Relaxed surfaces of TiNb3In10 (Amm2)

Miller indices refer to the conventional cell with roughly a = 3.0 Å, b = 14.2 Å, c = 14.2 Å. A slab's termination, or an adsorbate's site, needn't be the most stable one. Unless it was free, the lattice is the bulk crystal's, which may come from another functional.

A (011) slab (20 In, 6 Nb and 2 Ti atoms), relaxed in r2SCAN with the first 14 atoms held:
28
Lattice="5.9753 0 0 2.9876 10.0695 0 0 0 24.2319" pbc="T T F"
In 2.988 0.234 6.067
In 5.975 0.234 6.067
In 2.988 7.43 6.822
In 5.975 7.43 6.822
Nb 1.494 1.759 8.061
Nb 4.481 1.759 8.061
In 2.988 4.36 8.166
In 5.975 4.36 8.166
In 2.988 9.424 9.089
In 5.975 9.424 9.089
Nb 4.481 6.831 9.388
Nb 7.469 6.831 9.388
In 2.988 2.08 10.567
In 5.975 2.08 10.567
In 2.988 5.043 11.243
In 5.975 5.043 11.243
In 2.988 8.007 11.758
In 5.975 8.007 11.758
Nb 1.494 3.177 12.991
Nb 4.481 3.177 12.991
In 2.988 0.63 13.65
In 5.975 0.63 13.65
Ti 4.481 8.222 14.192
Ti 7.469 8.222 14.192
In 2.988 5.694 14.257
In 5.975 5.694 14.257
In 2.988 2.984 15.707
In 5.975 2.984 15.707

A (011) slab (20 In, 6 Nb and 2 Ti atoms), relaxed in r2SCAN with the first 14 atoms held:
28
Lattice="5.9753 0 0 2.9876 10.0695 0 0 0 24.2319" pbc="T T F"
In 2.988 2.979 6.024
In 5.975 2.979 6.024
In 2.988 5.681 7.482
In 5.975 5.681 7.482
Ti 4.481 8.219 7.48
Ti 7.469 8.219 7.48
In 2.988 0.625 8.063
In 5.975 0.625 8.063
Nb 1.494 3.172 8.749
Nb 4.481 3.172 8.749
In 2.988 7.972 9.902
In 5.975 7.972 9.902
In 2.988 5.032 10.519
In 5.975 5.032 10.519
In 2.988 2.025 11.03
In 5.975 2.025 11.03
Nb 4.481 6.755 12.436
Nb 7.469 6.755 12.436
In 2.988 9.39 12.618
In 5.975 9.39 12.618
In 2.988 4.3 13.542
In 5.975 4.3 13.542
Nb 1.494 1.719 13.58
Nb 4.481 1.719 13.58
In 2.988 7.438 14.945
In 5.975 7.438 14.945
In 2.988 0.266 15.619
In 5.975 0.266 15.619

A (011) slab with H added as an adsorbate (1 H, 40 In, 12 Nb and 4 Ti atoms, net moment 0.3 μB), relaxed in r2SCAN with the first 28 atoms held:
57
Lattice="2.9876 10.0695 0 -11.9506 0 0 0 0 24.2319" pbc="T T F"
In -8.963 0.234 6.067
In -5.975 0.234 6.067
In -2.988 0.234 6.067
In 0 0.234 6.067
In -8.963 7.43 6.822
In -5.975 7.43 6.822
In -2.988 7.43 6.822
In 0 7.43 6.822
Nb -10.457 1.759 8.061
Nb -7.469 1.759 8.061
Nb -4.481 1.759 8.061
Nb -1.494 1.759 8.061
In -8.963 4.36 8.166
In -5.975 4.36 8.166
In -2.988 4.36 8.166
In 0 4.36 8.166
In -8.963 9.424 9.089
In -5.975 9.424 9.089
In -2.988 9.424 9.089
In 0 9.424 9.089
Nb -7.469 6.831 9.388
Nb -4.481 6.831 9.388
Nb -1.494 6.831 9.388
Nb 1.494 6.831 9.388
In -8.963 2.08 10.567
In -5.975 2.08 10.567
In -2.988 2.08 10.567
In 0 2.08 10.567
In -5.976 5.041 11.239
In -2.983 5.025 11.221
In -8.968 5.049 11.252
In 0.001 5.041 11.253
In -8.961 8.014 11.785
In -5.964 8.004 11.767
In -2.989 7.985 11.758
In -0.01 7.997 11.768
Nb -1.489 3.145 12.986
Nb -10.459 3.161 12.994
Nb -7.472 3.185 12.99
Nb -4.476 3.165 12.982
In -5.978 0.631 13.432
In -8.946 0.636 13.693
In -3.004 0.619 13.676
In 0.001 0.605 13.685
In -5.959 5.692 14.232
In -2.99 5.652 14.187
Ti -7.404 8.227 14.211
Ti -4.442 8.226 14.219
Ti -1.541 8.219 14.224
Ti 1.43 8.22 14.21
In -8.96 5.712 14.267
In -0.016 5.681 14.254
H -2.993 8.556 15.351
In -8.963 3.008 15.728
In -5.974 2.954 15.669
In -2.988 2.976 15.723
In 0.001 3.005 15.718

A (011) slab with N added as an adsorbate (40 In, 1 N, 12 Nb and 4 Ti atoms, net moment 0.1 μB), relaxed in r2SCAN with the first 28 atoms held:
57
Lattice="2.9876 10.0695 0 -11.9506 0 0 0 0 24.2319" pbc="T T F"
In -8.963 0.234 6.067
In -5.975 0.234 6.067
In -2.988 0.234 6.067
In 0 0.234 6.067
In -8.963 7.43 6.822
In -5.975 7.43 6.822
In -2.988 7.43 6.822
In 0 7.43 6.822
Nb -10.457 1.759 8.061
Nb -7.469 1.759 8.061
Nb -4.481 1.759 8.061
Nb -1.494 1.759 8.061
In -8.963 4.36 8.166
In -5.975 4.36 8.166
In -2.988 4.36 8.166
In 0 4.36 8.166
In -8.963 9.424 9.089
In -5.975 9.424 9.089
In -2.988 9.424 9.089
In 0 9.424 9.089
Nb -7.469 6.831 9.388
Nb -4.481 6.831 9.388
Nb -1.494 6.831 9.388
Nb 1.494 6.831 9.388
In -8.963 2.08 10.567
In -5.975 2.08 10.567
In -2.988 2.08 10.567
In 0 2.08 10.567
In -5.977 5.039 11.241
In 0.001 5.004 11.177
In -8.958 5.044 11.26
In -2.994 5.041 11.262
In -8.954 7.98 11.768
In -5.972 8.008 11.774
In -2.995 7.985 11.772
In -0.001 7.995 11.782
Nb -10.455 3.165 12.989
Nb -7.471 3.161 12.993
Nb -4.494 3.164 13.007
Nb -1.48 3.165 13.005
In -2.989 0.659 13.416
In 0.018 0.598 13.539
In -5.992 0.612 13.582
In -8.963 0.627 13.729
In -0.002 5.652 14.108
Ti -7.474 8.219 14.215
Ti -4.473 8.221 14.221
In -8.974 5.695 14.273
In -5.968 5.693 14.254
In -2.975 5.699 14.26
Ti -1.456 8.279 14.278
Ti 1.458 8.273 14.276
N 0.003 8.984 15.129
In 0.005 2.903 15.691
In -8.959 3.025 15.735
In -5.977 2.968 15.704
In -2.991 2.959 15.694

A (011) slab (40 In, 12 Nb and 4 Ti atoms), relaxed in r2SCAN with the first 28 atoms held:
56
Lattice="2.9876 10.0695 0 -11.9506 0 0 0 0 24.2319" pbc="T T F"
In -8.963 0.234 6.067
In -5.975 0.234 6.067
In -2.988 0.234 6.067
In 0 0.234 6.067
In -8.963 7.43 6.822
In -5.975 7.43 6.822
In -2.988 7.43 6.822
In 0 7.43 6.822
Nb -10.457 1.759 8.061
Nb -7.469 1.759 8.061
Nb -4.481 1.759 8.061
Nb -1.494 1.759 8.061
In -8.963 4.36 8.166
In -5.975 4.36 8.166
In -2.988 4.36 8.166
In 0 4.36 8.166
In -8.963 9.424 9.089
In -5.975 9.424 9.089
In -2.988 9.424 9.089
In 0 9.424 9.089
Nb -7.469 6.831 9.388
Nb -4.481 6.831 9.388
Nb -1.494 6.831 9.388
Nb 1.494 6.831 9.388
In -8.963 2.08 10.567
In -5.975 2.08 10.567
In -2.988 2.08 10.567
In 0 2.08 10.567
In -5.976 5.041 11.245
In -2.988 5.037 11.239
In 0 5.043 11.245
In -8.964 5.046 11.253
In -8.961 8.01 11.758
In -5.972 8.002 11.759
In -2.989 8.001 11.756
In -0.001 8.013 11.754
Nb -10.458 3.162 12.99
Nb -7.469 3.173 12.993
Nb -4.483 3.17 12.99
Nb -1.493 3.181 12.995
In -5.971 0.622 13.634
In -2.989 0.622 13.624
In -0.003 0.62 13.645
In -8.963 0.62 13.656
In -2.989 5.683 14.246
Ti -7.468 8.212 14.196
Ti -4.474 8.217 14.195
Ti -1.494 8.213 14.186
Ti 1.486 8.218 14.194
In -8.97 5.684 14.27
In -5.971 5.685 14.264
In 0.003 5.686 14.253
In -8.967 2.972 15.707
In -5.973 2.958 15.701
In -2.99 2.957 15.702
In 0.001 2.968 15.705
